Relaxed structures from a DFT study of these cases:
- an O vacancy with added 2 F near the interface of amorphous Al2O3 on amorphous InGaZnO4
- an O vacancy near the interface of amorphous Al2O3 on amorphous InGaZnO4

They can include metastable forms and reference structures, such as a clean host or a free molecule. Learned potentials proposed many of the starting structures, and made any amorphous part.

A periodic cell (Al52F2Ga20In20O157Zn20), relaxed in r2SCAN:
271
Lattice="11 0 0 0 11 0 0 0 25.6374" pbc="T T T"
O 7.575 9.476 0.24
O 0.276 9.906 0.237
Ga 8.287 3.731 0.316
In 2.568 3.95 0.501
Zn 6.896 0.24 0.646
Zn 3.545 0.534 0.678
O 5.716 7.185 0.675
Ga 5.695 5.299 1.091
O 8.972 5.307 1.086
In 3.585 7.514 1.079
O 1.391 7.704 1.122
In 9.411 9.081 1.086
O 5.849 3.217 1.181
In 10.947 6.13 1.155
O 3.84 5.388 1.319
O 3.083 2.199 1.636
O 9.059 2.647 1.628
Zn 10.967 2.88 1.638
O 3.353 9.793 1.582
O 0.391 0.957 1.75
Zn 1.475 9.627 1.832
O 0.922 4.458 2.179
O 5.805 0.274 2.315
Ga 5.823 2.091 2.574
O 9.672 7.509 2.551
O 8.838 10.539 2.566
O 6.418 5.549 2.878
Zn 8.466 5.773 2.95
Ga 10.412 0.285 3.145
O 4.345 7.703 3.097
Ga 2.882 2.01 3.434
Zn 8.867 2.833 3.541
O 0.447 9.703 3.51
In 4.328 9.88 3.463
O 1.115 6.708 3.71
O 7.169 2.033 3.847
O 4.631 2.668 3.899
Zn 5.037 4.678 4.003
Ga 1.37 4.862 3.962
Ga 10.778 7.949 3.978
O 2.941 0.341 4.144
In 7.47 10.902 4.239
O 9.347 4.525 4.266
Zn 2.931 7.117 4.297
In 6.083 7.332 4.316
O 1.669 2.993 4.354
O 6.076 9.403 4.467
O 10.11 1.435 4.55
O 3.243 5.177 4.557
Zn 1.649 10.165 5.042
O 7.965 6.911 5.058
O 3.025 8.831 5.156
Ga 5.777 2.39 5.512
Zn 0.134 2.895 5.635
O 6.218 4.204 5.553
O 8.81 10.075 5.658
O 10.716 8.095 5.777
O 0.865 4.869 5.884
O 6.704 0.911 6.037
In 8.296 4.994 5.982
O 5.102 6.814 6.143
In 2.82 4.009 6.34
O 4.18 2.294 6.57
In 9.823 0.508 6.715
Zn 0.352 6.505 6.738
In 8.752 8.218 6.692
O 0.891 10.719 6.749
In 3.949 8.301 6.961
Zn 2.782 0.895 7.093
O 1.528 2.484 7.143
O 9.753 2.614 7.087
O 4.218 10.408 7.344
Zn 5.668 5.391 7.407
O 9.466 6.251 7.394
O 1.825 7.636 7.619
O 7.458 4.452 7.839
O 7.061 8.794 7.847
In 6.457 10.827 7.767
Ga 0.859 9.231 7.875
O 4.001 4.493 7.997
O 8.49 0.416 8.408
Ga 4.435 2.715 8.51
O 10.171 8.91 8.544
In 8.104 2.583 8.573
O 6.094 1.888 8.651
In 0.282 3.044 8.741
Zn 8.572 5.569 9.04
O 3.338 1.198 9.142
O 4.242 8.336 9.081
Ga 3.914 10.237 9.233
O 5.958 6.104 9.314
O 1.992 9.759 9.325
O 10.957 1.106 9.485
Zn 2.311 7.642 9.605
O 9.53 3.883 9.657
In 6.338 8.149 9.699
O 5.703 10.424 9.9
O 1.651 3.866 10.042
Zn 1.642 0.495 10.085
Ga 10.034 7.976 10.16
O 8.374 7.094 10.279
O 4.581 3.406 10.357
Ga 4.756 5.27 10.407
In 9.381 0.216 10.455
O 0.559 7.019 10.47
Zn 6.068 1.398 10.582
O 7.999 1.784 10.695
O 3.243 6.404 10.778
Ga 2.915 2.95 11.12
O 9.815 9.402 11.397
In 1.35 5.39 11.581
O 2.124 1.401 11.684
In 9.303 3.148 11.69
O 3.365 9.318 11.811
Zn 7.555 6.338 12.019
Ga 4.253 7.513 12.01
O 5.934 8.478 11.992
O 5.44 5.936 12.074
O 5.114 1.186 12.215
Zn 5.029 10.287 12.282
O 2.866 4.188 12.445
O 7.951 4.524 12.4
O 10.085 1.213 12.512
O 10.839 4.264 12.477
Ga 0.902 1.279 13.028
Ga 9.849 8.862 13.205
O 8.313 7.744 13.282
Ga 2.265 9.069 13.314
Zn 4.255 4.933 13.453
O 3.281 7.384 13.545
O 0.547 8.089 13.512
Ga 5.803 1.919 13.704
Ga 6.724 8.482 13.838
O 1.391 10.702 13.836
O 7.659 2.152 13.865
O 5.671 3.73 13.952
Al 7.448 4.009 13.989
O 6.274 10.242 14.062
O 0.783 2.545 14.307
Al 0.095 4.225 14.254
O 1.393 5.44 14.312
F 9.905 5.791 14.386
O 9.516 9.928 14.653
In 9.219 1.014 14.777
F 9.3 3.597 14.834
Al 0.689 6.97 14.924
O 7.371 5.492 15.017
O 3.14 9.344 15.049
O 5.706 7.627 15.211
O 4.102 5.742 15.313
O 5.217 1.417 15.411
Al 3.704 7.619 15.356
Al 1.904 10.484 15.581
Al 6.154 10.936 15.692
O 2.941 3.422 15.785
Al 8.819 6.427 15.802
Al 2.433 5.139 15.881
Al 5.779 5.724 15.858
O 2.07 7.036 16.032
O 10.374 7.371 16.027
Al 1.275 2.512 16.077
O 0.36 4.155 16.185
O 8.136 8.159 16.206
O 7.796 0.278 16.262
O 2.198 1.029 16.269
Al 9.803 9.035 16.295
O 10.393 1.8 16.43
Al 4.482 2.788 16.387
O 0.477 9.784 16.376
O 5.675 4.095 16.731
Al 9.719 3.478 16.802
O 5.541 9.745 16.792
Al 6.512 8.187 16.924
O 8.87 5.113 17.083
O 7.988 2.807 17.256
O 4.053 7.714 17.299
O 6.545 6.364 17.402
Al 7.218 4.374 17.577
O 2.447 5.195 17.716
O 2.748 10.212 17.717
Al 7.853 1.151 17.801
O 4.228 1.981 17.928
Al 4.209 9.351 17.862
Al 2.601 1.075 18.133
O 1.438 2.554 18.051
Al 2.651 6.904 18.119
Al 1.011 9.627 18.052
O 10.074 9.125 18.403
O 6.426 0.539 18.647
O 10.216 3.467 18.573
Al 1.124 4.317 18.556
O 1.319 7.992 18.557
O 6.765 8.516 18.697
O 9.274 0.825 18.799
Al 10.843 1.782 18.763
O 0.068 5.728 18.842
O 0.828 0.197 18.866
Al 7.173 6.785 19.127
Al 9.408 5.044 19.223
Al 10.658 7.429 19.195
O 7.446 4.75 19.307
O 8.914 6.833 19.3
Al 5.076 1.541 19.465
O 4.546 9.369 19.636
Al 9.448 10.282 19.639
O 3.405 6.75 19.808
Al 6.362 9.969 19.797
O 3.302 0.916 19.89
O 1.859 4.225 20.267
O 5.918 6.396 20.337
O 5.964 2.818 20.445
O 0.425 1.895 20.508
O 7.972 10.181 20.518
Al 0.964 0.172 20.743
Al 4.787 7.757 20.68
Al 6.123 4.637 20.776
O 5.536 0.375 20.883
O 9.735 4.722 20.947
Al 2.917 5.494 20.942
O 0.06 7.49 20.941
O 2.077 9.753 20.853
Al 3.751 10.504 20.939
O 10.436 10.319 21.061
O 6.163 8.782 21.442
Al 1.302 3.029 21.458
O 4.331 4.594 21.598
Al 1.638 8.152 21.727
Al 6.566 1.673 21.816
Al 0.015 5.805 21.782
O 3.59 8.167 21.986
O 1.788 6.268 22.07
Al 7.555 9.607 22.137
O 8.241 2.339 22.245
O 7.164 4.86 22.294
Al 8.846 4.191 22.391
O 2.674 2.454 22.494
O 0.983 0.418 22.555
O 0.429 3.986 22.623
O 3.843 10.918 22.759
Al 4.113 3.404 22.905
Al 10.582 10.209 22.867
O 6.957 0.1 23.006
O 9.028 9.073 22.993
O 5.589 2.435 23.117
O 9.777 5.95 23.091
Al 2.45 0.852 23.31
O 0.732 8.808 23.258
O 5.006 6.403 23.648
Al 4.135 7.877 23.618
Al 6.57 5.749 23.718
Al 5.325 10.809 23.735
Al 9.267 7.464 23.774
Al 8.69 1.715 23.863
O 9.976 0.516 24.184
O 9.3 3.538 24.194
O 7.569 7.157 24.2
O 5.355 9.102 24.242
Al 0.09 3.932 24.317
O 4.039 3.486 24.681
O 2.825 8.045 24.758
O 2.136 0.544 24.975
Al 5.697 2.658 25.011
Al 1.039 8.381 25.003
O 6.688 4.594 25.102
O 5.176 0.813 25.206
O 7.489 1.948 25.174
O 0.992 5.141 25.206
O 10.249 7.663 25.245
Al 6.556 8.217 25.21
O 0.549 2.57 25.344
Al 0.425 0.737 25.505

A periodic cell (Al52F2Ga20In20O157Zn20), relaxed in r2SCAN:
271
Lattice="11 0 0 0 11 0 0 0 25.6374" pbc="T T T"
O 7.587 9.485 0.237
O 0.278 9.915 0.238
Ga 8.292 3.736 0.331
In 2.566 3.954 0.516
Zn 6.926 0.248 0.675
Zn 3.564 0.538 0.699
O 5.713 7.186 0.669
Ga 5.697 5.3 1.097
O 8.977 5.314 1.089
In 3.582 7.514 1.095
O 1.392 7.716 1.132
In 9.421 9.088 1.086
O 5.86 3.221 1.188
In 10.954 6.135 1.169
O 3.843 5.39 1.324
O 3.091 2.204 1.639
O 9.077 2.645 1.621
O 3.364 9.794 1.587
Zn 10.981 2.881 1.66
O 0.406 0.959 1.757
Zn 1.487 9.648 1.83
O 0.937 4.462 2.171
O 5.809 0.281 2.32
O 9.676 7.517 2.538
O 8.83 10.563 2.53
Ga 5.827 2.099 2.582
O 6.419 5.547 2.87
Zn 8.47 5.789 2.957
Ga 10.404 0.288 3.137
O 4.348 7.695 3.091
Ga 2.882 2.02 3.437
Zn 8.88 2.837 3.538
O 0.44 9.707 3.489
In 4.334 9.877 3.47
O 1.118 6.703 3.689
O 7.182 2.048 3.833
O 4.629 2.677 3.893
Zn 5.025 4.688 3.998
Ga 1.365 4.859 3.964
Ga 10.789 7.951 3.96
O 2.956 0.351 4.138
O 9.373 4.531 4.244
In 7.465 10.917 4.221
O 1.646 2.99 4.331
Zn 2.933 7.108 4.293
In 6.095 7.329 4.289
O 6.093 9.395 4.445
O 10.112 1.441 4.532
O 3.233 5.17 4.564
O 7.983 6.899 5.007
Zn 1.655 10.17 5.003
O 3.03 8.837 5.118
Ga 5.753 2.404 5.512
O 6.216 4.211 5.529
Zn 0.137 2.894 5.632
O 8.83 10.088 5.602
O 10.723 8.102 5.752
O 0.86 4.875 5.876
O 6.658 0.906 5.997
In 8.316 4.985 5.958
O 5.095 6.802 6.096
In 2.804 4.038 6.373
O 4.157 2.323 6.56
In 8.747 8.233 6.641
In 9.841 0.508 6.695
Zn 0.336 6.508 6.723
O 0.914 10.735 6.702
In 3.965 8.299 6.924
O 9.734 2.622 7.04
Zn 2.774 0.899 7.052
O 1.515 2.502 7.136
O 4.219 10.391 7.309
Zn 5.679 5.38 7.354
O 9.454 6.261 7.363
O 1.839 7.633 7.545
In 6.43 10.825 7.728
O 7.45 4.441 7.792
O 7.031 8.79 7.77
Ga 0.868 9.226 7.798
O 4.02 4.506 8.018
O 8.466 0.401 8.332
O 10.155 8.934 8.42
In 8.091 2.57 8.513
Ga 4.403 2.705 8.52
O 6.07 1.891 8.615
In 0.267 3.065 8.745
Zn 8.561 5.537 9.005
O 4.232 8.319 9.049
O 3.338 1.159 9.073
Ga 3.9 10.214 9.207
O 10.951 1.08 9.35
O 5.942 6.103 9.25
O 1.973 9.735 9.276
Zn 2.282 7.619 9.53
O 9.498 3.868 9.612
In 6.334 8.142 9.632
O 1.762 3.885 9.916
O 5.695 10.41 9.868
Zn 1.637 0.512 9.979
Ga 9.996 7.949 10.001
O 8.328 7.106 10.17
Ga 4.696 5.264 10.284
O 0.492 6.955 10.264
In 9.391 0.194 10.355
O 4.547 3.392 10.369
Zn 6.058 1.383 10.536
O 7.99 1.739 10.592
O 3.189 6.382 10.717
Ga 2.877 2.973 11.159
O 9.777 9.36 11.225
In 1.261 5.357 11.437
O 2.175 1.347 11.599
In 9.195 3.059 11.681
O 3.408 9.345 11.757
Zn 7.507 6.367 11.915
Ga 4.228 7.492 11.931
O 5.924 8.446 11.95
O 5.396 5.911 11.979
O 0.076 3.653 12.141
O 5.213 1.205 12.227
Zn 5.07 10.303 12.245
O 8 4.611 12.331
O 10.106 0.962 12.424
O 2.804 4.161 12.54
Ga 0.899 1.197 12.89
Ga 9.817 8.916 13.024
O 8.314 7.775 13.175
Ga 2.32 9.128 13.27
Zn 4.357 4.842 13.367
O 0.704 5.707 13.432
O 0.551 8.315 13.415
O 7.886 2.19 13.495
O 3.283 7.398 13.476
Ga 5.998 2.007 13.636
Ga 6.702 8.437 13.766
O 1.514 10.742 13.841
Al 0.337 4.057 13.909
O 5.872 3.803 13.982
Al 7.696 4.109 14.015
O 6.309 10.203 14.039
O 0.806 2.371 14.254
F 9.611 4.258 14.312
O 9.472 9.941 14.522
Al 0.678 6.963 14.585
In 9.246 1.039 14.656
O 7.454 5.657 14.97
O 3.111 9.27 15.084
O 5.735 7.627 15.22
O 5.355 1.446 15.33
O 4.139 5.699 15.275
Al 3.654 7.538 15.29
O 10.207 7.187 15.548
F 8.035 3.247 15.613
Al 1.892 10.441 15.59
Al 6.184 10.916 15.649
O 0.825 4.334 15.729
O 2.002 6.802 15.702
O 3.086 3.345 15.777
Al 5.83 5.705 15.796
Al 1.33 2.559 15.988
Al 2.505 5.041 15.993
Al 8.653 6.44 16.041
Al 9.828 8.938 15.964
O 7.8 0.37 16.236
O 2.09 0.999 16.3
O 10.307 1.993 16.299
Al 4.6 2.729 16.373
O 8.207 8.214 16.366
O 0.426 9.66 16.357
O 5.68 4.117 16.762
O 5.535 9.74 16.778
Al 9.331 3.311 16.941
Al 6.516 8.207 16.939
O 8.813 5.044 17.2
O 3.963 7.671 17.275
O 6.613 6.374 17.381
O 2.715 10.176 17.686
Al 7.098 4.341 17.759
O 2.491 5.196 17.79
Al 4.182 9.323 17.835
Al 7.819 1.027 17.889
O 4.265 1.9 17.893
O 7.833 2.745 17.868
O 1.438 2.598 18.015
Al 2.581 1.052 18.111
Al 0.966 9.581 18.074
Al 2.727 6.863 18.282
O 10.231 3.458 18.544
O 1.365 7.928 18.519
Al 1.153 4.311 18.628
O 10.212 9.079 18.615
O 6.39 0.415 18.684
O 6.731 8.492 18.725
O 9.338 0.74 18.756
Al 10.871 1.782 18.785
O 0.076 5.712 18.843
O 0.871 0.214 18.854
Al 9.419 5.044 19.24
Al 7.18 6.794 19.192
O 8.935 6.833 19.311
Al 10.701 7.419 19.259
O 7.406 4.841 19.421
Al 5.074 1.506 19.471
O 4.517 9.343 19.64
Al 9.474 10.25 19.698
Al 6.344 9.934 19.837
O 3.297 0.907 19.884
O 3.418 6.733 19.919
O 1.867 4.236 20.33
O 5.942 2.816 20.45
O 5.901 6.425 20.395
O 0.446 1.909 20.51
O 7.973 10.164 20.533
Al 4.788 7.777 20.744
Al 0.978 0.179 20.755
Al 6.108 4.651 20.835
O 5.523 0.37 20.911
O 2.064 9.744 20.861
O 9.755 4.71 20.962
O 0.111 7.45 20.988
Al 3.741 10.499 20.951
Al 2.927 5.484 21.053
O 10.436 10.374 21.121
Al 1.311 3.013 21.504
O 6.161 8.804 21.471
O 4.346 4.585 21.651
Al 6.563 1.676 21.822
Al 0.042 5.779 21.84
Al 1.652 8.159 21.787
O 3.586 8.205 22.028
O 8.24 2.344 22.248
O 1.811 6.265 22.17
Al 7.569 9.618 22.165
O 7.166 4.864 22.327
Al 8.844 4.193 22.406
O 2.691 2.456 22.521
O 1.007 0.449 22.565
O 0.439 3.986 22.651
O 3.848 10.917 22.776
Al 4.129 3.39 22.945
Al 10.597 10.238 22.906
O 6.972 0.111 23.021
O 9.042 9.076 23.009
O 5.601 2.426 23.137
O 9.771 5.945 23.106
Al 2.469 0.855 23.34
O 0.746 8.836 23.283
O 5.011 6.419 23.636
Al 6.572 5.761 23.744
Al 4.143 7.894 23.653
Al 5.336 10.82 23.749
Al 9.27 7.465 23.788
Al 8.687 1.718 23.87
O 9.985 0.531 24.194
O 9.302 3.537 24.2
O 7.572 7.169 24.21
Al 0.087 3.933 24.345
O 5.365 9.115 24.257
O 4.051 3.485 24.707
O 2.827 8.053 24.777
O 2.147 0.543 24.998
Al 5.707 2.652 25.035
Al 1.043 8.388 25.024
O 6.694 4.603 25.115
O 5.187 0.816 25.221
O 7.496 1.951 25.186
O 0.993 5.151 25.212
O 10.26 7.666 25.248
Al 6.564 8.229 25.226
O 0.565 2.575 25.355
Al 0.437 0.747 25.525

A periodic cell (Al52F2Ga20In20O157Zn20), relaxed in r2SCAN:
271
Lattice="11 0 0 0 11 0 0 0 25.6374" pbc="T T T"
O 7.586 9.485 0.238
O 0.277 9.915 0.238
Ga 8.291 3.736 0.33
In 2.565 3.954 0.516
Zn 6.924 0.248 0.673
Zn 3.563 0.537 0.698
O 5.712 7.185 0.668
Ga 5.696 5.3 1.096
O 8.976 5.314 1.087
In 3.582 7.514 1.094
O 1.391 7.715 1.131
In 9.42 9.087 1.086
O 5.86 3.22 1.188
In 10.953 6.135 1.168
O 3.842 5.389 1.324
O 3.091 2.204 1.638
O 9.076 2.645 1.621
O 3.364 9.793 1.586
Zn 10.98 2.88 1.66
O 0.405 0.958 1.756
Zn 1.487 9.647 1.829
O 0.936 4.461 2.171
O 5.807 0.28 2.318
O 9.676 7.516 2.537
O 8.83 10.562 2.531
Ga 5.827 2.098 2.581
O 6.419 5.547 2.87
Zn 8.47 5.787 2.955
Ga 10.404 0.287 3.137
O 4.349 7.695 3.09
Ga 2.882 2.02 3.436
Zn 8.88 2.836 3.538
O 0.44 9.706 3.488
In 4.334 9.877 3.469
O 1.118 6.703 3.688
O 7.182 2.046 3.833
O 4.629 2.676 3.893
Zn 5.026 4.687 3.997
Ga 1.366 4.858 3.964
Ga 10.789 7.95 3.959
O 2.956 0.35 4.137
O 9.371 4.531 4.243
In 7.466 10.916 4.222
O 1.647 2.989 4.33
Zn 2.934 7.107 4.292
In 6.095 7.329 4.288
O 6.092 9.395 4.446
O 10.112 1.44 4.532
O 3.233 5.169 4.563
O 7.983 6.9 5.008
Zn 1.655 10.169 5.002
O 3.03 8.836 5.118
Ga 5.754 2.403 5.512
O 6.216 4.21 5.529
Zn 0.139 2.89 5.632
O 8.831 10.087 5.603
O 10.724 8.101 5.751
O 0.859 4.874 5.875
O 6.66 0.906 5.998
In 8.315 4.985 5.957
O 5.095 6.801 6.096
In 2.804 4.037 6.372
O 4.157 2.321 6.559
In 8.748 8.232 6.641
In 9.842 0.506 6.697
Zn 0.337 6.507 6.721
O 0.915 10.734 6.701
In 3.966 8.298 6.923
O 9.735 2.62 7.04
Zn 2.775 0.898 7.053
O 1.516 2.502 7.136
O 4.22 10.39 7.309
Zn 5.679 5.379 7.354
O 9.454 6.26 7.363
O 1.84 7.632 7.544
In 6.43 10.825 7.728
O 7.45 4.441 7.792
O 7.032 8.79 7.77
Ga 0.869 9.224 7.797
O 4.021 4.505 8.018
O 8.465 0.4 8.333
O 10.156 8.933 8.419
In 8.091 2.57 8.512
Ga 4.403 2.704 8.519
O 6.07 1.891 8.615
In 0.267 3.064 8.745
Zn 8.562 5.536 9.004
O 4.232 8.317 9.048
O 3.338 1.158 9.072
Ga 3.9 10.212 9.207
O 10.951 1.078 9.348
O 5.942 6.102 9.25
O 1.974 9.734 9.275
Zn 2.283 7.617 9.529
O 9.499 3.867 9.612
In 6.334 8.141 9.632
O 1.762 3.885 9.916
O 5.694 10.409 9.868
Zn 1.637 0.511 9.978
Ga 9.996 7.948 10
O 8.329 7.105 10.17
Ga 4.696 5.263 10.284
O 0.492 6.954 10.264
In 9.392 0.194 10.356
O 4.547 3.391 10.369
Zn 6.058 1.383 10.536
O 7.99 1.739 10.591
O 3.19 6.381 10.717
Ga 2.877 2.972 11.159
O 9.777 9.358 11.224
In 1.261 5.356 11.436
O 2.174 1.346 11.598
In 9.195 3.058 11.681
O 3.408 9.345 11.756
Zn 7.507 6.367 11.915
Ga 4.228 7.492 11.93
O 5.924 8.445 11.95
O 5.396 5.91 11.979
O 0.077 3.652 12.14
O 5.214 1.204 12.227
Zn 5.07 10.302 12.245
O 8 4.611 12.331
O 10.106 0.96 12.42
O 2.804 4.159 12.541
Ga 0.899 1.196 12.889
Ga 9.817 8.916 13.023
O 8.314 7.775 13.174
Ga 2.32 9.127 13.269
Zn 4.357 4.841 13.367
O 0.703 5.707 13.431
O 0.551 8.315 13.414
O 7.888 2.189 13.495
O 3.282 7.397 13.476
Ga 5.999 2.007 13.636
Ga 6.702 8.436 13.766
O 1.514 10.742 13.84
Al 0.336 4.056 13.908
O 5.873 3.802 13.982
Al 7.696 4.109 14.014
O 6.309 10.202 14.04
O 0.799 2.368 14.255
F 9.611 4.259 14.311
O 9.472 9.942 14.521
Al 0.678 6.963 14.584
In 9.248 1.039 14.658
O 7.454 5.657 14.97
O 3.111 9.27 15.082
O 5.735 7.626 15.22
O 5.355 1.446 15.33
O 4.139 5.699 15.274
Al 3.654 7.538 15.289
O 10.207 7.187 15.547
F 8.037 3.247 15.613
Al 1.893 10.441 15.59
Al 6.184 10.916 15.649
O 0.825 4.333 15.727
O 2.001 6.802 15.701
O 3.085 3.345 15.775
Al 5.83 5.706 15.796
Al 1.329 2.558 15.988
Al 2.504 5.04 15.992
Al 8.653 6.44 16.04
Al 9.828 8.938 15.964
O 7.8 0.371 16.236
O 2.09 0.999 16.299
O 10.308 1.992 16.303
Al 4.6 2.729 16.372
O 8.207 8.214 16.365
O 0.427 9.661 16.356
O 5.68 4.117 16.761
O 5.534 9.74 16.777
Al 9.331 3.312 16.943
Al 6.517 8.207 16.939
O 8.813 5.045 17.2
O 3.962 7.671 17.274
O 6.613 6.374 17.381
O 2.715 10.176 17.684
Al 7.097 4.342 17.758
O 2.49 5.196 17.789
Al 4.182 9.322 17.835
Al 7.818 1.028 17.889
O 4.264 1.9 17.893
O 7.833 2.745 17.869
O 1.438 2.598 18.014
Al 2.581 1.053 18.11
Al 0.966 9.582 18.073
Al 2.726 6.863 18.281
O 10.231 3.459 18.545
O 1.364 7.929 18.518
Al 1.152 4.311 18.628
O 10.211 9.079 18.614
O 6.389 0.416 18.683
O 6.731 8.493 18.725
O 9.337 0.74 18.757
Al 10.871 1.782 18.783
O 0.076 5.713 18.842
O 0.871 0.214 18.852
Al 9.418 5.045 19.241
Al 7.18 6.795 19.192
O 8.935 6.834 19.31
Al 10.701 7.419 19.258
O 7.405 4.842 19.421
Al 5.074 1.506 19.471
O 4.517 9.343 19.639
Al 9.473 10.25 19.698
Al 6.343 9.934 19.836
O 3.296 0.907 19.883
O 3.417 6.733 19.918
O 1.867 4.236 20.33
O 5.942 2.817 20.449
O 5.9 6.426 20.395
O 0.446 1.91 20.508
O 7.972 10.164 20.532
Al 4.787 7.777 20.744
Al 0.977 0.179 20.754
Al 6.107 4.652 20.834
O 5.523 0.37 20.91
O 2.063 9.745 20.86
O 9.755 4.71 20.961
O 0.11 7.45 20.988
Al 3.74 10.499 20.951
Al 2.926 5.484 21.053
O 10.436 10.374 21.12
Al 1.31 3.013 21.503
O 6.16 8.805 21.471
O 4.346 4.585 21.65
Al 6.562 1.677 21.822
Al 0.041 5.779 21.84
Al 1.651 8.159 21.787
O 3.585 8.205 22.028
O 8.239 2.344 22.247
O 1.81 6.265 22.17
Al 7.568 9.618 22.165
O 7.166 4.864 22.326
Al 8.843 4.193 22.406
O 2.69 2.456 22.52
O 1.006 0.45 22.564
O 0.438 3.986 22.65
O 3.847 10.918 22.775
Al 4.128 3.39 22.944
Al 10.597 10.238 22.905
O 6.971 0.111 23.02
O 9.041 9.076 23.008
O 5.6 2.427 23.136
O 9.77 5.945 23.106
Al 2.468 0.855 23.339
O 0.746 8.836 23.282
O 5.01 6.419 23.635
Al 6.57 5.761 23.743
Al 4.142 7.894 23.652
Al 5.335 10.821 23.749
Al 9.269 7.465 23.788
Al 8.686 1.718 23.869
O 9.984 0.531 24.193
O 9.301 3.537 24.199
O 7.571 7.169 24.209
Al 0.087 3.933 24.345
O 5.364 9.115 24.257
O 4.051 3.485 24.707
O 2.826 8.053 24.776
O 2.147 0.543 24.997
Al 5.707 2.653 25.035
Al 1.042 8.388 25.024
O 6.692 4.602 25.114
O 5.186 0.817 25.22
O 7.495 1.951 25.185
O 0.992 5.15 25.212
O 10.259 7.666 25.247
Al 6.563 8.229 25.225
O 0.564 2.574 25.355
Al 0.437 0.747 25.524
